Relaxed structures from a DFT study of cyclo[C(CH3)CH2CH2CH2CH2] adsorbed on Ir(211)

They can include metastable forms and reference structures, such as a clean host or a free molecule. Learned potentials proposed many of the starting structures, and made any amorphous part.

A slab (C6H11Ir72), relaxed in rev-vdW-DF2 with the first 36 atoms held:
89
Lattice="10.5678 0 0 -2.1136 10.3543 0 0 0 25" pbc="T T F"
Ir 9.511 0.863 6
Ir 7.397 2.589 6
Ir 5.284 4.314 6
Ir 3.17 6.04 6
Ir 1.057 7.766 6
Ir -1.057 9.492 6
Ir 3.523 0 6.788
Ir 1.409 1.726 6.788
Ir -0.705 3.451 6.788
Ir 7.75 5.177 6.788
Ir 5.636 6.903 6.788
Ir 3.523 8.629 6.788
Ir 5.988 0.863 7.575
Ir 3.875 2.589 7.575
Ir 1.761 4.314 7.575
Ir -0.352 6.04 7.575
Ir 8.102 7.766 7.575
Ir 5.988 9.492 7.575
Ir 0 0 8.363
Ir 8.454 1.726 8.363
Ir 6.341 3.451 8.363
Ir 4.227 5.177 8.363
Ir 2.114 6.903 8.363
Ir 0 8.629 8.363
Ir 2.466 0.863 9.151
Ir 0.352 2.589 9.151
Ir 8.806 4.314 9.151
Ir 6.693 6.04 9.151
Ir 4.579 7.766 9.151
Ir 2.466 9.492 9.151
Ir 7.045 0 9.938
Ir 4.932 1.726 9.938
Ir 2.818 3.451 9.938
Ir 0.705 5.177 9.938
Ir -1.409 6.903 9.938
Ir 7.045 8.629 9.938
Ir 9.492 0.848 10.717
Ir 7.38 2.57 10.717
Ir 5.271 4.295 10.72
Ir 3.155 6.023 10.72
Ir 1.042 7.745 10.717
Ir -1.068 9.47 10.717
Ir 1.384 1.695 11.455
Ir 9.844 3.429 11.453
Ir 7.729 5.151 11.457
Ir 5.616 6.878 11.454
Ir 3.502 8.604 11.457
Ir 1.391 10.331 11.453
Ir 6.004 0.858 12.272
Ir 3.879 2.597 12.254
Ir 1.769 4.32 12.254
Ir -0.359 6.054 12.271
Ir 8.109 7.78 12.261
Ir 6.001 9.501 12.261
Ir 8.462 1.728 13.148
Ir 4.226 5.175 13.148
Ir 0 8.636 13.149
Ir 8.448 10.347 13.125
Ir 6.342 3.453 13.152
Ir 2.115 6.904 13.152
Ir 2.456 0.852 13.775
Ir 0.344 2.577 13.775
Ir 8.797 4.287 13.775
Ir 6.681 6.027 13.774
Ir 4.568 7.751 13.773
Ir 2.441 9.476 13.775
Ir 4.864 1.657 14.501
Ir 2.757 3.377 14.503
Ir 0.65 5.097 14.501
Ir 9.122 6.817 14.506
Ir 6.971 8.539 14.547
Ir 4.855 10.301 14.507
H 9.914 0.598 16.404
H -1.396 9.822 16.41
H 6.343 5.965 16.565
H 4.554 7.43 16.567
C 7.223 8.854 16.623
H 8.503 7.022 16.696
H 5.175 9.754 16.679
C 8.18 10.019 16.845
C 7.682 7.537 17.268
C 5.84 9.051 17.259
C 6.426 6.664 17.417
C 5.225 7.65 17.416
H 8.31 10.183 17.933
H 5.97 9.547 18.243
H 6.465 6.05 18.328
H 4.617 7.575 18.328
H 8.133 7.765 18.255

A slab (C6H11Ir72), relaxed in rev-vdW-DF2 with the first 36 atoms held:
89
Lattice="10.5678 0 0 -2.1136 10.3543 0 0 0 25" pbc="T T F"
Ir 9.511 0.863 6
Ir 7.397 2.589 6
Ir 5.284 4.314 6
Ir 3.17 6.04 6
Ir 1.057 7.766 6
Ir -1.057 9.492 6
Ir 3.523 0 6.788
Ir 1.409 1.726 6.788
Ir -0.705 3.451 6.788
Ir 7.75 5.177 6.788
Ir 5.636 6.903 6.788
Ir 3.523 8.629 6.788
Ir 5.988 0.863 7.575
Ir 3.875 2.589 7.575
Ir 1.761 4.314 7.575
Ir -0.352 6.04 7.575
Ir 8.102 7.766 7.575
Ir 5.988 9.492 7.575
Ir 0 0 8.363
Ir 8.454 1.726 8.363
Ir 6.341 3.451 8.363
Ir 4.227 5.177 8.363
Ir 2.114 6.903 8.363
Ir 0 8.629 8.363
Ir 2.466 0.863 9.151
Ir 0.352 2.589 9.151
Ir 8.806 4.314 9.151
Ir 6.693 6.04 9.151
Ir 4.579 7.766 9.151
Ir 2.466 9.492 9.151
Ir 7.045 0 9.938
Ir 4.932 1.726 9.938
Ir 2.818 3.451 9.938
Ir 0.705 5.177 9.938
Ir -1.409 6.903 9.938
Ir 7.045 8.629 9.938
Ir 9.497 0.841 10.72
Ir 7.38 2.569 10.718
Ir 5.266 4.297 10.711
Ir 3.155 6.023 10.72
Ir 1.043 7.747 10.72
Ir -1.071 9.472 10.714
Ir 1.389 1.7 11.451
Ir 9.84 3.422 11.454
Ir 7.728 5.152 11.451
Ir 5.617 6.881 11.451
Ir 3.504 8.606 11.462
Ir 1.391 10.331 11.45
Ir 6.01 0.858 12.286
Ir 3.882 2.591 12.253
Ir 1.762 4.323 12.252
Ir -0.344 6.045 12.251
Ir 8.096 7.777 12.259
Ir 5.982 9.503 12.28
Ir 0.006 0.004 13.141
Ir 8.447 1.719 13.133
Ir 6.34 3.457 13.123
Ir 4.225 5.174 13.147
Ir -0.002 8.627 13.146
Ir 2.115 6.907 13.156
Ir 2.445 0.846 13.772
Ir 0.337 2.578 13.773
Ir 8.799 4.298 13.772
Ir 6.679 6.013 13.772
Ir 4.577 7.734 13.774
Ir 2.437 9.483 13.773
Ir 4.826 1.692 14.504
Ir 2.75 3.38 14.494
Ir 0.642 5.101 14.502
Ir 9.105 6.817 14.491
Ir 7.046 8.533 14.502
Ir 4.894 10.336 14.606
H 4.316 9.321 16.13
H 9.714 1.119 16.15
H 7.476 3.057 16.201
H 5.86 2.329 16.417
H 7.355 9.035 16.41
C 7.534 0.9 16.451
C 6.933 2.258 16.728
C 8.993 0.774 16.907
C 4.683 10.044 16.991
C 7.057 9.667 17.311
H 3.722 10.286 17.47
H 9.13 1.419 17.798
H 6.958 2.471 17.815
H 5.52 8.149 17.789
C 5.685 9.235 17.829
H 7.881 9.489 18.017
H 5.573 9.554 18.88

A slab (C6H11Ir72), relaxed in rev-vdW-DF2 with the first 36 atoms held:
89
Lattice="10.5678 0 0 -2.1136 10.3543 0 0 0 25" pbc="T T F"
Ir 9.511 0.863 6
Ir 7.397 2.589 6
Ir 5.284 4.314 6
Ir 3.17 6.04 6
Ir 1.057 7.766 6
Ir -1.057 9.492 6
Ir 3.523 0 6.788
Ir 1.409 1.726 6.788
Ir -0.705 3.451 6.788
Ir 7.75 5.177 6.788
Ir 5.636 6.903 6.788
Ir 3.523 8.629 6.788
Ir 5.988 0.863 7.575
Ir 3.875 2.589 7.575
Ir 1.761 4.314 7.575
Ir -0.352 6.04 7.575
Ir 8.102 7.766 7.575
Ir 5.988 9.492 7.575
Ir 0 0 8.363
Ir 8.454 1.726 8.363
Ir 6.341 3.451 8.363
Ir 4.227 5.177 8.363
Ir 2.114 6.903 8.363
Ir 0 8.629 8.363
Ir 2.466 0.863 9.151
Ir 0.352 2.589 9.151
Ir 8.806 4.314 9.151
Ir 6.693 6.04 9.151
Ir 4.579 7.766 9.151
Ir 2.466 9.492 9.151
Ir 7.045 0 9.938
Ir 4.932 1.726 9.938
Ir 2.818 3.451 9.938
Ir 0.705 5.177 9.938
Ir -1.409 6.903 9.938
Ir 7.045 8.629 9.938
Ir 9.491 0.845 10.716
Ir 7.383 2.57 10.72
Ir 5.27 4.297 10.719
Ir 3.155 6.019 10.716
Ir 1.045 7.745 10.717
Ir -1.075 9.475 10.717
Ir 1.39 1.704 11.454
Ir 9.842 3.427 11.456
Ir 7.731 5.154 11.455
Ir 5.615 6.878 11.454
Ir 3.506 8.606 11.454
Ir 1.385 10.324 11.456
Ir 5.997 0.87 12.256
Ir 3.883 2.597 12.253
Ir 1.753 4.328 12.265
Ir -0.344 6.053 12.265
Ir 8.115 7.773 12.264
Ir 6.008 9.481 12.279
Ir 0.008 0.013 13.126
Ir 6.343 3.454 13.149
Ir 2.121 6.911 13.138
Ir -0.009 8.618 13.147
Ir 8.456 1.73 13.154
Ir 4.229 5.179 13.155
Ir 2.458 0.851 13.776
Ir 0.343 2.569 13.774
Ir 8.799 4.305 13.779
Ir 6.676 6.023 13.773
Ir 4.558 7.752 13.773
Ir 2.451 9.481 13.776
Ir 4.87 1.653 14.501
Ir 2.766 3.369 14.497
Ir 0.685 5.106 14.51
Ir 6.978 8.601 14.522
Ir 4.855 10.29 14.5
Ir 9.072 6.82 14.556
H -1.706 9.566 16.249
H 1.06 5.754 16.338
H 0.749 8.181 16.34
H 7.312 8.559 16.46
C -1.329 7.429 16.581
C 8.422 8.694 16.753
H 7.926 5.676 16.979
C 0.126 7.607 17.044
H -0.639 4.397 17.309
C 0.628 6.192 17.306
C 8.737 6.25 17.45
C -0.594 5.385 17.788
H 8.283 8.954 17.824
H 1.497 6.144 17.979
H 0.116 8.167 18.003
H 8.312 6.682 18.378
H -0.532 5.21 18.873

A slab (C6H11Ir72), relaxed in rev-vdW-DF2 with the first 36 atoms held:
89
Lattice="10.5678 0 0 -2.1136 10.3543 0 0 0 25" pbc="T T F"
Ir 9.511 0.863 6
Ir 7.397 2.589 6
Ir 5.284 4.314 6
Ir 3.17 6.04 6
Ir 1.057 7.766 6
Ir -1.057 9.492 6
Ir 3.523 0 6.788
Ir 1.409 1.726 6.788
Ir -0.705 3.451 6.788
Ir 7.75 5.177 6.788
Ir 5.636 6.903 6.788
Ir 3.523 8.629 6.788
Ir 5.988 0.863 7.575
Ir 3.875 2.589 7.575
Ir 1.761 4.314 7.575
Ir -0.352 6.04 7.575
Ir 8.102 7.766 7.575
Ir 5.988 9.492 7.575
Ir 0 0 8.363
Ir 8.454 1.726 8.363
Ir 6.341 3.451 8.363
Ir 4.227 5.177 8.363
Ir 2.114 6.903 8.363
Ir 0 8.629 8.363
Ir 2.466 0.863 9.151
Ir 0.352 2.589 9.151
Ir 8.806 4.314 9.151
Ir 6.693 6.04 9.151
Ir 4.579 7.766 9.151
Ir 2.466 9.492 9.151
Ir 7.045 0 9.938
Ir 4.932 1.726 9.938
Ir 2.818 3.451 9.938
Ir 0.705 5.177 9.938
Ir -1.409 6.903 9.938
Ir 7.045 8.629 9.938
Ir 9.497 0.844 10.719
Ir 7.383 2.571 10.719
Ir 5.269 4.293 10.716
Ir 3.158 6.019 10.717
Ir 1.038 7.75 10.718
Ir -1.076 9.473 10.718
Ir 1.387 1.702 11.458
Ir 9.845 3.427 11.453
Ir 7.729 5.152 11.456
Ir 5.619 6.881 11.451
Ir 3.499 8.599 11.455
Ir 1.389 10.333 11.454
Ir 5.994 0.872 12.253
Ir 3.866 2.602 12.267
Ir 1.769 4.329 12.271
Ir -0.341 6.046 12.264
Ir 8.126 7.753 12.284
Ir 5.998 9.499 12.255
Ir 8.455 1.725 13.146
Ir 4.233 5.187 13.14
Ir 2.107 6.893 13.136
Ir 0.011 8.638 13.14
Ir 0.002 0.005 13.152
Ir 6.341 3.454 13.156
Ir 2.458 0.839 13.773
Ir 0.339 2.58 13.781
Ir 8.79 4.29 13.769
Ir 6.666 6.027 13.771
Ir 4.567 7.756 13.774
Ir 2.458 9.481 13.774
Ir 4.88 1.644 14.498
Ir 2.791 3.376 14.508
Ir 9.089 6.87 14.517
Ir 6.967 8.565 14.501
Ir 4.87 10.281 14.501
Ir 0.615 5.097 14.558
H 1.989 7.359 16.148
H 3.8 5.791 16.331
H -0.958 7.131 16.375
H 2.864 3.637 16.459
C 0.684 5.623 16.616
H 9.083 5.443 16.939
C 1.839 6.596 16.927
C -0.679 6.186 16.983
H 0.521 3.472 17.178
C 3.093 5.729 17.172
C 2.572 4.288 17.358
C 1.053 4.391 17.462
H 1.573 7.141 17.855
H -0.677 6.638 17.997
H 3.636 6.066 18.068
H 3.037 3.738 18.189
H 0.784 4.614 18.517

A slab (C6H11Ir72), relaxed in rev-vdW-DF2 with the first 36 atoms held:
89
Lattice="10.5678 0 0 -2.1136 10.3543 0 0 0 25" pbc="T T F"
Ir 9.511 0.863 6
Ir 7.397 2.589 6
Ir 5.284 4.314 6
Ir 3.17 6.04 6
Ir 1.057 7.766 6
Ir -1.057 9.492 6
Ir 3.523 0 6.788
Ir 1.409 1.726 6.788
Ir -0.705 3.451 6.788
Ir 7.75 5.177 6.788
Ir 5.636 6.903 6.788
Ir 3.523 8.629 6.788
Ir 5.988 0.863 7.575
Ir 3.875 2.589 7.575
Ir 1.761 4.314 7.575
Ir -0.352 6.04 7.575
Ir 8.102 7.766 7.575
Ir 5.988 9.492 7.575
Ir 0 0 8.363
Ir 8.454 1.726 8.363
Ir 6.341 3.451 8.363
Ir 4.227 5.177 8.363
Ir 2.114 6.903 8.363
Ir 0 8.629 8.363
Ir 2.466 0.863 9.151
Ir 0.352 2.589 9.151
Ir 8.806 4.314 9.151
Ir 6.693 6.04 9.151
Ir 4.579 7.766 9.151
Ir 2.466 9.492 9.151
Ir 7.045 0 9.938
Ir 4.932 1.726 9.938
Ir 2.818 3.451 9.938
Ir 0.705 5.177 9.938
Ir -1.409 6.903 9.938
Ir 7.045 8.629 9.938
Ir 9.499 0.842 10.717
Ir 7.379 2.572 10.718
Ir 5.265 4.296 10.718
Ir 3.156 6.021 10.719
Ir 1.042 7.749 10.719
Ir -1.072 9.471 10.716
Ir 1.392 1.704 11.451
Ir 9.839 3.422 11.455
Ir 7.73 5.156 11.454
Ir 5.614 6.879 11.458
Ir 3.505 8.604 11.453
Ir 1.388 10.33 11.456
Ir 6 0.869 12.265
Ir 3.898 2.576 12.284
Ir 1.771 4.322 12.255
Ir -0.346 6.05 12.253
Ir 8.093 7.779 12.267
Ir 5.996 9.506 12.272
Ir 0.006 0.009 13.14
Ir 8.447 1.716 13.137
Ir 6.351 3.461 13.14
Ir 2.114 6.902 13.146
Ir 4.229 5.182 13.152
Ir 0.001 8.632 13.156
Ir 2.439 0.85 13.772
Ir 0.34 2.579 13.774
Ir 8.798 4.304 13.774
Ir 6.685 6.017 13.773
Ir 4.566 7.758 13.781
Ir 2.449 9.468 13.769
Ir 4.862 1.694 14.517
Ir 2.74 3.388 14.501
Ir 0.643 5.104 14.501
Ir 9.107 6.822 14.498
Ir 7.018 8.553 14.508
Ir 4.843 10.275 14.56
H 8.33 2.193 16.147
H 10.143 0.626 16.328
H 5.385 1.961 16.373
H 7.094 8.825 16.462
C 7.028 0.455 16.617
H 4.859 0.274 16.943
C 8.183 1.429 16.926
C 5.666 1.017 16.983
C 9.438 0.564 17.171
H 4.754 8.659 17.186
C 6.805 9.477 17.36
C 5.286 9.58 17.466
H 7.916 1.974 17.854
H 5.668 1.472 17.996
H 9.981 0.905 18.065
H 7.272 8.93 18.192
H 5.018 9.806 18.521
